Relaxed surfaces of Zr4Ni4GaGe2As (R3m)

Miller indices refer to the conventional cell with roughly a = 4.1 Å, c = 40.6 Å. A slab's termination, or an adsorbate's site, needn't be the most stable one. Unless it was free, the lattice is the bulk crystal's, which may come from another functional.

A (0001) slab (1 As, 1 Ga, 2 Ge, 4 Ni and 4 Zr atoms), relaxed in r2SCAN with the first 6 atoms held:
12
Lattice="4.1492 0 0 -2.0746 3.5933 0 0 0 26.7933" pbc="T T F"
Ge 0 2.396 10.942
Ni 2.075 1.198 11.694
Zr 0 0 12.659
Ga 2.075 1.198 14.304
Ni 0 0 15.17
Zr 0 2.396 15.949
As 0 0 7.722
Ni 0 2.396 8.286
Zr 2.075 1.198 9.207
Ge 0 0 17.671
Ni 0 2.396 18.544
Zr 2.075 1.198 19.277

A (11-20) slab (5 As, 5 Ga, 10 Ge, 20 Ni and 20 Zr atoms), relaxed in r2SCAN:
60
Lattice="7.1866 0 0 2.3955 13.5272 0 0 0 23.2984" pbc="T T F"
Zr 2.493 3.305 7.515
Ni 2.36 5.961 7.536
Zr 4.746 6.83 7.536
Ge 2.431 8.466 7.468
Zr 7.236 10.096 7.5
As 4.82 11.847 7.499
Zr 2.451 13.458 7.534
Ge 4.91 1.595 7.561
Ni 7.213 2.46 7.648
Ga 7.365 4.913 7.649
Ni 4.806 9.343 7.607
Ni 7.223 12.644 7.677
Ga 3.569 5.099 9.545
Ni 5.954 5.994 9.491
Ge 5.983 8.464 9.548
Zr 3.545 0.023 9.59
Ge 1.177 1.716 9.586
Ni 3.533 2.53 9.581
Zr 5.935 3.426 9.6
Zr 1.206 6.799 9.563
Ni 8.337 9.368 9.58
Zr 3.581 10.12 9.562
As 8.366 11.822 9.575
Ni 3.534 12.683 9.621
Zr 7.124 0.05 11.649
Ge 4.745 1.719 11.649
Ni 7.153 2.511 11.649
Zr 2.349 3.457 11.649
Ga 7.16 5.122 11.649
Ni 2.386 5.986 11.649
Zr 4.774 6.772 11.649
Ge 2.378 8.475 11.649
Ni 4.784 9.332 11.649
Zr 7.158 10.121 11.649
As 4.753 11.829 11.649
Ni 7.153 12.669 11.649
Zr 3.545 0.023 13.708
Ge 1.177 1.716 13.713
Ni 3.533 2.53 13.717
Zr 5.935 3.426 13.698
Zr 1.206 6.799 13.735
Ni 8.337 9.368 13.718
Zr 3.581 10.12 13.736
As 8.366 11.822 13.723
Ni 3.534 12.683 13.678
Ga 3.569 5.099 13.754
Ni 5.954 5.994 13.807
Ge 5.983 8.464 13.75
Ga 7.365 4.913 15.649
Ni 7.223 12.644 15.621
Ge 4.91 1.595 15.738
Ni 7.213 2.46 15.65
Ni 4.806 9.343 15.692
Zr 2.493 3.305 15.783
Ni 2.36 5.961 15.762
Zr 4.746 6.83 15.762
Ge 2.431 8.466 15.83
Zr 7.236 10.096 15.799
As 4.82 11.847 15.8
Zr 2.451 13.458 15.765

A (10-14) slab (3 As, 3 Ga, 6 Ge, 12 Ni and 12 Zr atoms), relaxed in r2SCAN with the first 12 atoms held:
36
Lattice="4.1492 0 0 0 14.3506 0 0 0 23.5025" pbc="T T F"
Ge 2.075 1.23 10.887
Ga 0 4.799 10.894
Ge 2.075 8.339 10.911
As 0 11.935 10.907
Ni 2.075 6.015 11.734
Ni 0 9.601 11.734
Ni 0 2.338 11.765
Ni 2.075 13.127 11.756
Zr 0 0.038 12.58
Zr 2.075 3.647 12.572
Zr 0 7.149 12.603
Zr 2.075 10.701 12.615
Ga 2.075 3.546 7.698
As 2.075 10.735 7.714
Ge 0 0.027 7.827
Ge 0 7.169 7.772
Ni 0 4.829 8.229
Ni 2.075 8.379 8.325
Ni 2.075 1.132 8.382
Ni 0 11.966 8.358
Zr 0 2.422 9.197
Zr 2.075 5.968 9.184
Zr 0 9.556 9.196
Zr 2.075 13.107 9.184
Ge 0 2.415 14.27
Ga 2.075 6.005 14.296
Ge 0 9.546 14.305
As 2.075 13.127 14.274
Ni 0 14.312 15.148
Ni 2.075 3.557 15.165
Ni 0 7.224 15.194
Ni 2.075 10.772 15.175
Zr 2.075 1.194 15.867
Zr 0 4.811 15.884
Zr 2.075 8.367 15.95
Zr 0 11.918 15.926

A (01-18) slab (4 As, 4 Ga, 8 Ge, 16 Ni and 16 Zr atoms), relaxed in r2SCAN with the first 20 atoms held:
48
Lattice="4.1492 0 0 0 16.5772 0 0 0 26.7836" pbc="T T F"
Ga 2.075 2.077 11.941
Zr 0 4.111 11.915
Ge 2.075 6.18 11.912
Zr 0 8.225 11.893
As 2.075 10.332 11.918
Zr 0 0.042 11.967
Zr 0 12.456 11.954
Ge 2.075 14.526 11.953
Ni 0 2.091 13.419
Ni 0 6.235 13.419
Ni 0 10.325 13.38
Ni 0 14.447 13.364
Zr 2.075 2.034 14.847
Ge 0 4.103 14.844
Zr 2.075 6.148 14.825
As 0 8.255 14.85
Ga 0 0 14.874
Zr 2.075 10.379 14.886
Ge 0 12.449 14.885
Zr 2.075 14.542 14.9
Ni 0 2.044 7.719
Ni 0 14.379 7.808
Ga 0 4.201 8.91
Ge 0 16.545 8.939
Zr 2.075 6.242 8.971
Ge 0 8.269 8.958
Zr 2.075 10.281 8.97
As 0 12.312 8.967
Zr 2.075 2.111 9.095
Zr 2.075 14.48 9.123
Ni 2.075 4.253 10.445
Ni 2.075 8.305 10.492
Ni 2.075 12.336 10.502
Ni 2.075 16.542 10.474
Ni 2.075 4.154 16.311
Ni 2.075 8.26 16.252
Ni 2.075 12.375 16.309
Ni 2.075 16.574 16.383
Zr 0 4.313 17.743
Zr 0 8.34 17.729
As 2.075 6.284 17.766
Ge 2.075 10.268 17.814
Zr 0 12.237 17.781
Zr 0 16.523 17.766
Ge 2.075 2.121 17.854
Ga 2.075 14.405 17.883
Ni 0 2.219 19.027
Ni 0 14.356 19.143
